Relaxed structures from a DFT study of interstitial H at the perfect screw dislocation in Si (Fd-3m)

They can include metastable forms and reference structures, such as a clean host or a free molecule. Learned potentials proposed many of the starting structures, and made any amorphous part.

The defect in the dipole's cell (HSi576, net moment 1 μB), relaxed in r2SCAN:
577
Lattice="20.3435 -18.8596 1.9249 19.8426 18.8596 -1.9245 0 0 15.3992" pbc="T T T"
Si 28.891 9.814 -0.961
Si 13.284 8.966 -0.686
Si 26.657 9.07 -0.733
Si 13.279 6.61 -0.622
Si 24.413 13.01 -0.577
Si 17.763 5.876 -0.457
Si 24.438 5.928 -0.53
Si 19.973 9.04 -0.492
Si 15.503 9.774 -0.55
Si 22.195 9.845 -0.535
Si 15.502 12.133 -0.518
Si 22.19 12.203 -0.485
Si 19.981 6.683 -0.448
Si 17.721 12.935 -0.444
Si 17.791 3.522 -0.316
Si 17.699 15.29 -0.314
Si 19.911 16.106 -0.293
Si 15.734 0.362 -0.025
Si 39.058 0.386 0.009
Si 19.851 18.458 -0.048
Si 13.57 -0.454 0.05
Si 5.599 0.442 0.08
Si 24.656 -3.495 0.406
Si 13.504 -2.812 0.361
Si 5.487 2.786 0.357
Si 34.516 3.466 0.375
Si 26.882 -2.686 0.548
Si 32.292 2.64 0.484
Si 11.319 -3.703 0.643
Si 7.719 3.51 0.608
Si 11.307 -6.022 0.716
Si 7.711 5.885 0.705
Si 29.141 -6.662 0.849
Si 30.017 6.663 0.835
Si 29.143 -9.029 0.924
Si 30.021 9.023 0.915
Si 9.055 -6.687 1.04
Si 9.925 9.018 0.974
Si 9.925 6.654 1.052
Si 31.351 -5.879 1.188
Si 27.761 3.633 1.211
Si 27.773 5.968 1.163
Si 12.16 9.765 1.191
Si 25.545 9.851 1.236
Si 31.335 -3.494 1.288
H 29.353 0.552 1.286
Si 14.41 5.843 1.348
Si 25.545 12.215 1.298
Si 6.765 -2.664 1.376
Si 12.204 2.677 1.352
Si 16.632 6.645 1.441
Si 23.323 6.707 1.406
Si 16.626 9.002 1.39
Si 23.318 9.065 1.372
Si 18.847 9.806 1.432
Si 14.377 12.917 1.393
Si 4.546 -3.487 1.497
Si 33.574 -2.797 1.53
Si 25.567 2.794 1.533
Si 14.425 3.485 1.495
Si 21.103 5.904 1.484
Si 18.839 12.162 1.474
Si 21.057 12.968 1.463
Si 10.286 -0.55 1.603
Si 18.915 2.735 1.642
Si 21.127 3.548 1.618
Si 21.03 15.322 1.601
Si 33.439 -0.454 1.797
Si 23.376 -0.376 1.93
Si 2.198 0.418 1.904
Si 12.405 0.353 1.884
Si 18.986 0.385 1.91
Si 25.557 0.445 1.877
Si 35.676 0.359 1.904
Si 16.78 -0.433 1.958
Si 6.679 -0.339 2.026
Si 19.158 -16.121 2.176
Si 21.369 -15.305 2.199
Si 21.284 -3.536 2.215
Si 16.832 -2.785 2.188
Si 21.348 -12.95 2.331
Si 19.09 -6.699 2.339
Si 14.619 -3.59 2.291
Si 23.498 -2.721 2.267
Si 35.647 2.703 2.254
Si 4.362 3.576 2.283
Si 16.879 -12.222 2.368
Si 23.567 -12.146 2.408
Si 16.874 -9.863 2.42
Si 23.567 -9.788 2.442
Si 19.097 -9.057 2.38
Si 14.631 -5.945 2.419
Si 21.309 -5.892 2.353
Si 14.654 -13.029 2.455
Si 25.791 -6.622 2.522
Si 10.155 -2.774 2.51
Si 31.154 3.464 2.545
Si 12.413 -9.094 2.618
Si 25.786 -8.979 2.582
Si 12.416 -6.745 2.627
Si 28.036 -3.477 2.606
Si 28.027 -5.85 2.715
Si 8.814 2.868 2.655
Si 31.146 5.834 2.686
Si 8.712 0.562 2.931
Si 28.893 9.824 2.894
Si 7.935 -5.868 3.032
Si 11.059 5.849 3.045
Si 32.505 -6.742 3.106
Si 28.906 2.867 3.09
Si 26.663 6.707 3.143
Si 26.663 9.067 3.134
Si 7.947 -3.499 3.152
Si 11.062 3.483 3.184
Si 13.284 6.633 3.23
Si 13.279 8.994 3.164
Si 30.238 -2.75 3.258
Si 24.438 5.931 3.328
Si 15.504 9.781 3.298
Si 22.191 9.839 3.311
Si 15.498 12.137 3.328
Si 24.409 13 3.261
Si 34.707 -3.586 3.447
Si 28.711 0.581 3.359
Si 17.756 5.869 3.389
Si 19.975 6.677 3.398
Si 19.97 9.033 3.355
Si 22.187 12.196 3.361
Si 17.717 12.941 3.405
Si 36.921 -2.784 3.549
Si 3.396 -2.718 3.479
Si 15.564 2.696 3.477
Si 17.78 3.512 3.528
Si 24.453 3.576 3.459
Si 17.696 15.297 3.535
Si 22.242 2.767 3.565
Si 19.907 16.108 3.559
Si 3.245 -0.377 3.816
Si 36.867 -0.43 3.774
Si 15.605 0.355 3.832
Si 22.294 0.416 3.833
Si 39.077 0.385 3.828
Si 19.837 18.459 3.82
Si 13.38 -0.46 3.932
Si 20.104 -0.403 3.859
Si 26.673 -0.364 3.852
Si 5.409 0.437 3.896
Si 32.482 0.36 3.867
Si 22.495 -16.093 4.098
Si 18.025 -15.347 4.132
Si 17.951 -3.571 4.128
Si 20.162 -2.755 4.109
Si 13.49 -2.805 4.209
Si 5.474 2.795 4.208
Si 34.519 3.486 4.244
Si 18.004 -12.99 4.272
Si 24.688 -12.93 4.335
Si 20.225 -12.182 4.265
Si 20.218 -9.825 4.308
Si 15.754 -6.729 4.331
Si 22.433 -6.663 4.304
Si 17.972 -5.926 4.258
Si 24.627 -3.497 4.261
Si 30.407 -0.582 4.326
Si 13.534 -12.25 4.428
Si 15.755 -9.087 4.361
Si 22.441 -9.021 4.353
Si 24.654 -5.857 4.405
Si 26.846 -2.692 4.404
Si 32.298 2.681 4.386
Si 26.911 -12.149 4.508
Si 13.536 -9.895 4.496
Si 26.911 -9.794 4.522
Si 11.258 -3.528 4.457
Si 7.659 3.685 4.494
Si 11.266 -5.903 4.552
Si 7.67 6.003 4.57
Si 29.148 -6.685 4.7
Si 30.014 6.644 4.681
Si 29.14 -9.044 4.77
Si 9.931 9.023 4.826
Si 30.018 9.009 4.758
Si 9.05 -6.671 4.898
Si 9.923 6.665 4.897
Si 31.403 -6.028 5.023
Si 27.79 5.898 5.036
Si 31.415 -3.71 5.105
Si 27.799 3.527 5.123
Si 12.164 9.765 5.068
Si 25.531 9.869 5.08
Si 25.531 12.224 5.148
Si 6.773 -2.696 5.196
Si 12.214 2.648 5.229
Si 14.409 5.831 5.194
Si 16.626 9 5.238
Si 23.312 9.068 5.222
Si 4.551 -3.503 5.334
Si 14.433 3.468 5.347
Si 21.095 5.907 5.333
Si 16.63 6.64 5.291
Si 23.313 6.711 5.256
Si 18.848 9.806 5.279
Si 18.843 12.163 5.319
Si 14.387 12.91 5.252
Si 21.063 12.973 5.309
Si 33.598 -2.81 5.382
Si 25.57 2.782 5.389
Si 21.04 15.329 5.446
Si 8.692 0.532 5.451
Si 18.905 2.736 5.487
Si 21.115 3.552 5.466
Si 6.573 -0.372 5.73
Si 33.669 -0.449 5.69
Si 18.969 0.384 5.734
Si 25.591 0.44 5.746
Si 16.779 -0.435 5.76
Si 23.395 -0.377 5.801
Si 2.2 0.416 5.798
Si 35.835 0.36 5.765
Si 12.301 0.323 5.878
Si 19.163 -16.125 6.018
Si 21.375 -15.315 6.043
Si 16.824 -2.786 6.029
Si 14.614 -3.596 6.135
Si 21.28 -3.535 6.072
Si 23.491 -2.721 6.129
Si 35.678 2.701 6.099
Si 4.359 3.574 6.138
Si 21.352 -12.959 6.178
Si 16.882 -12.214 6.221
Si 19.097 -9.053 6.233
Si 19.089 -6.697 6.194
Si 21.307 -5.891 6.206
Si 14.66 -13.018 6.318
Si 23.572 -12.156 6.257
Si 16.876 -9.857 6.273
Si 23.564 -9.801 6.291
Si 14.63 -5.951 6.259
Si 12.406 -9.093 6.44
Si 25.791 -9.02 6.426
Si 12.407 -6.735 6.429
Si 25.784 -6.659 6.366
Si 28.01 -3.52 6.435
Si 8.822 2.754 6.362
Si 31.122 3.474 6.426
Si 10.164 -2.884 6.503
Si 31.134 5.845 6.547
Si 28.012 -5.883 6.559
Si 28.889 9.815 6.737
Si 10.267 -0.578 6.78
Si 30.417 -0.63 6.784
Si 7.917 -5.863 6.889
Si 11.043 5.844 6.889
Si 32.513 -6.745 7.003
Si 7.916 -3.498 7.03
Si 30.266 -2.936 6.969
Si 11.03 3.476 7.007
Si 26.643 6.737 6.958
Si 13.287 8.958 7.013
Si 26.652 9.083 6.964
Si 28.913 2.744 7.051
Si 13.281 6.605 7.077
Si 15.506 9.77 7.149
Si 24.41 13.013 7.118
Si 17.761 5.877 7.241
Si 24.431 5.932 7.172
Si 19.971 9.041 7.207
Si 22.193 9.847 7.163
Si 15.507 12.127 7.18
Si 22.188 12.205 7.214
Si 34.718 -3.595 7.301
Si 3.414 -2.717 7.32
Si 15.579 2.706 7.335
Si 24.444 3.577 7.304
Si 19.979 6.685 7.25
Si 17.725 12.932 7.255
Si 36.928 -2.786 7.409
Si 22.231 2.769 7.409
Si 17.788 3.523 7.382
Si 17.706 15.287 7.385
Si 19.916 16.105 7.406
Si 32.44 0.316 7.595
Si 13.57 -0.453 7.749
Si 3.373 -0.374 7.674
Si 20.054 -0.404 7.705
Si 26.656 -0.381 7.733
Si 36.895 -0.436 7.67
Si 15.734 0.364 7.673
Si 22.248 0.417 7.669
Si 39.078 0.387 7.7
Si 19.859 18.457 7.651
Si 5.598 0.442 7.777
Si 22.49 -16.091 7.956
Si 18.043 -15.339 7.978
Si 17.938 -3.567 7.977
Si 20.147 -2.755 7.959
Si 28.78 0.525 7.988
Si 18.014 -12.985 8.119
Si 20.232 -12.18 8.111
Si 17.962 -5.923 8.108
Si 24.636 -3.51 8.106
Si 13.504 -2.812 8.059
Si 5.487 2.786 8.056
Si 34.53 3.471 8.081
Si 24.69 -12.931 8.194
Si 20.222 -9.825 8.155
Si 15.75 -9.084 8.213
Si 22.443 -9.021 8.2
Si 15.744 -6.727 8.183
Si 22.435 -6.666 8.153
Si 24.657 -5.867 8.249
Si 32.312 2.647 8.203
Si 13.524 -12.234 8.282
Si 13.522 -9.869 8.344
Si 11.319 -3.702 8.342
Si 26.857 -2.705 8.255
Si 7.718 3.508 8.308
Si 26.905 -12.132 8.406
Si 26.908 -9.783 8.401
Si 11.307 -6.021 8.415
Si 7.711 5.882 8.405
Si 29.149 -6.682 8.549
Si 30.013 6.672 8.535
Si 29.145 -9.044 8.624
Si 30.021 9.03 8.613
Si 9.055 -6.686 8.739
Si 9.927 9.011 8.677
Si 9.926 6.648 8.754
Si 31.377 -5.944 8.889
Si 27.751 3.681 8.917
Si 27.762 6.004 8.858
Si 12.167 9.744 8.898
Si 25.539 9.866 8.931
Si 31.38 -3.586 8.98
Si 25.541 12.225 8.995
Si 6.763 -2.664 9.075
Si 12.204 2.678 9.052
Si 14.41 5.844 9.051
Si 16.632 6.645 9.142
Si 23.316 6.713 9.106
Si 16.626 9.002 9.092
Si 23.315 9.07 9.072
Si 18.846 9.807 9.133
Si 14.386 12.905 9.096
Si 4.544 -3.484 9.195
Si 33.598 -2.813 9.229
Si 25.565 2.795 9.23
Si 14.425 3.486 9.196
Si 21.098 5.908 9.184
Si 18.839 12.162 9.176
Si 21.056 12.969 9.164
Si 10.286 -0.549 9.302
Si 18.909 2.737 9.342
Si 21.119 3.552 9.319
Si 21.029 15.323 9.304
Si 33.543 -0.463 9.507
Si 23.334 -0.381 9.631
Si 2.203 0.417 9.603
Si 12.405 0.354 9.584
Si 18.969 0.387 9.619
Si 25.502 0.437 9.566
Si 35.748 0.358 9.604
Si 16.769 -0.432 9.663
Si 6.676 -0.339 9.725
Si 19.164 -16.121 9.873
Si 21.373 -15.304 9.897
Si 21.276 -3.54 9.916
Si 16.829 -2.785 9.89
Si 21.35 -12.95 10.03
Si 19.088 -6.701 10.039
Si 14.618 -3.59 9.991
Si 23.486 -2.724 9.966
Si 35.669 2.703 9.952
Si 4.363 3.576 9.983
Si 16.883 -12.22 10.068
Si 23.568 -12.148 10.107
Si 16.875 -9.862 10.12
Si 23.566 -9.79 10.142
Si 19.097 -9.057 10.08
Si 14.631 -5.944 10.119
Si 21.306 -5.894 10.053
Si 14.661 -13.026 10.156
Si 25.791 -6.63 10.219
Si 10.155 -2.773 10.209
Si 31.16 3.49 10.238
Si 12.413 -9.091 10.317
Si 25.786 -8.985 10.281
Si 12.416 -6.742 10.327
Si 28.042 -3.501 10.289
Si 28.029 -5.868 10.408
Si 8.813 2.868 10.356
Si 31.154 5.854 10.384
Si 28.804 0.564 10.495
Si 8.711 0.561 10.63
Si 28.892 9.833 10.592
Si 7.934 -5.865 10.73
Si 11.059 5.848 10.748
Si 32.52 -6.77 10.817
Si 28.912 2.874 10.753
Si 26.65 6.742 10.83
Si 26.656 9.091 10.829
Si 7.947 -3.496 10.851
Si 30.269 -2.813 10.891
Si 11.061 3.482 10.886
Si 13.284 6.631 10.937
Si 13.279 8.993 10.876
Si 24.435 5.936 11.025
Si 15.505 9.779 11.003
Si 22.191 9.84 11.013
Si 15.499 12.135 11.035
Si 24.409 13.001 10.964
Si 34.72 -3.599 11.148
Si 17.755 5.87 11.092
Si 19.974 6.679 11.101
Si 19.97 9.035 11.057
Si 22.187 12.197 11.063
Si 17.718 12.94 11.11
Si 3.396 -2.718 11.18
Si 15.563 2.698 11.179
Si 17.779 3.514 11.231
Si 24.449 3.58 11.151
Si 17.694 15.296 11.243
Si 36.931 -2.789 11.251
Si 22.239 2.77 11.262
Si 19.906 16.108 11.264
Si 26.777 -0.335 11.436
Si 3.243 -0.378 11.52
Si 36.898 -0.435 11.484
Si 15.601 0.356 11.538
Si 22.285 0.42 11.538
Si 32.548 0.364 11.516
Si 39.098 0.385 11.534
Si 19.837 18.458 11.532
Si 13.377 -0.459 11.635
Si 20.097 -0.402 11.564
Si 5.408 0.437 11.598
Si 30.443 -0.582 11.703
Si 22.497 -16.093 11.797
Si 18.04 -15.342 11.831
Si 17.951 -3.569 11.83
Si 20.162 -2.753 11.811
Si 24.641 -3.485 11.949
Si 13.49 -2.803 11.91
Si 5.474 2.796 11.909
Si 34.534 3.491 11.936
Si 18.012 -12.986 11.971
Si 24.688 -12.93 12.035
Si 20.231 -12.178 11.964
Si 20.223 -9.82 12.007
Si 15.756 -6.725 12.031
Si 22.44 -6.656 12.002
Si 17.974 -5.923 11.958
Si 13.542 -12.239 12.126
Si 15.759 -9.082 12.061
Si 22.445 -9.016 12.052
Si 24.663 -5.849 12.099
Si 26.862 -2.665 12.068
Si 32.316 2.685 12.06
Si 26.911 -12.15 12.208
Si 13.54 -9.886 12.195
Si 26.911 -9.795 12.222
Si 11.258 -3.525 12.157
Si 7.658 3.686 12.195
Si 11.266 -5.899 12.251
Si 7.67 6.005 12.271
Si 29.149 -6.687 12.398
Si 30.02 6.664 12.373
Si 29.141 -9.045 12.47
Si 9.929 9.028 12.528
Si 30.021 9.024 12.455
Si 9.05 -6.665 12.597
Si 9.922 6.669 12.599
Si 31.404 -6.032 12.718
Si 27.79 5.933 12.701
Si 31.414 -3.714 12.787
Si 27.783 3.581 12.75
Si 12.158 9.781 12.775
Si 25.532 9.87 12.786
Si 6.773 -2.696 12.897
Si 12.214 2.648 12.93
Si 14.409 5.83 12.899
Si 16.627 9 12.942
Si 23.312 9.068 12.923
Si 25.532 12.224 12.852
Si 4.552 -3.502 13.037
Si 21.097 5.907 13.034
Si 16.631 6.641 12.994
Si 23.315 6.711 12.956
Si 18.849 9.806 12.982
Si 18.843 12.163 13.023
Si 14.38 12.916 12.954
Si 21.063 12.972 13.012
Si 33.597 -2.815 13.071
Si 25.578 2.793 13.074
Si 14.433 3.468 13.05
Si 21.04 15.329 13.149
Si 8.691 0.532 13.152
Si 18.908 2.737 13.188
Si 21.118 3.552 13.166
Si 33.675 -0.453 13.372
Si 6.573 -0.372 13.431
Si 18.973 0.386 13.44
Si 25.68 0.446 13.375
Si 16.782 -0.434 13.463
Si 23.458 -0.368 13.465
Si 2.2 0.415 13.506
Si 35.839 0.36 13.459
Si 12.299 0.323 13.58
Si 19.169 -16.124 13.72
Si 21.38 -15.313 13.745
Si 16.826 -2.784 13.73
Si 14.616 -3.593 13.836
Si 21.294 -3.527 13.769
Si 23.512 -2.71 13.821
Si 35.678 2.701 13.797
Si 4.359 3.575 13.839
Si 21.355 -12.957 13.879
Si 16.888 -12.209 13.92
Si 19.102 -9.048 13.932
Si 19.096 -6.692 13.893
Si 21.316 -5.883 13.904
Si 14.667 -13.011 14.014
Si 23.574 -12.153 13.958
Si 16.881 -9.852 13.972
Si 23.567 -9.797 13.991
Si 14.633 -5.947 13.959
Si 12.409 -9.085 14.138
Si 25.793 -9.014 14.125
Si 12.409 -6.729 14.128
Si 25.787 -6.652 14.062
Si 28.007 -3.502 14.109
Si 30.408 -0.603 14.141
Si 8.822 2.754 14.062
Si 31.147 3.505 14.094
Si 10.164 -2.883 14.203
Si 31.146 5.867 14.236
Si 28.011 -5.868 14.25
Si 10.266 -0.578 14.482
Si 7.918 -5.863 14.59
Si 30.25 -2.876 14.613
Si 28.912 2.848 14.646
Si 11.042 5.846 14.589
Si 32.499 -6.722 14.713
Si 7.917 -3.498 14.731
Si 11.029 3.478 14.707
Si 26.655 6.719 14.659
Si 34.703 -3.589 15.003
Si 3.415 -2.719 15.023
Si 15.581 2.704 15.036
Si 24.452 3.573 14.998
Si 36.915 -2.782 15.112
Si 22.24 2.767 15.106
Si 32.374 0.318 15.22
Si 28.801 0.598 15.248
Si 3.375 -0.375 15.378
Si 20.09 -0.401 15.396
Si 26.691 -0.36 15.413
Si 36.867 -0.432 15.382
Si 22.301 0.415 15.352
Si 22.49 -16.09 15.659
Si 18.044 -15.338 15.678
Si 17.947 -3.563 15.676
Si 20.159 -2.752 15.656
Si 18.015 -12.984 15.819
Si 20.233 -12.177 15.811
Si 17.968 -5.919 15.807
Si 24.691 -12.928 15.895
Si 20.225 -9.821 15.855
Si 15.755 -9.078 15.912
Si 22.446 -9.016 15.9
Si 15.749 -6.722 15.882
Si 22.442 -6.658 15.852
Si 24.666 -5.856 15.947
Si 13.533 -12.22 15.977
Si 13.528 -9.859 16.042
Si 26.906 -12.127 16.107
Si 26.909 -9.775 16.1
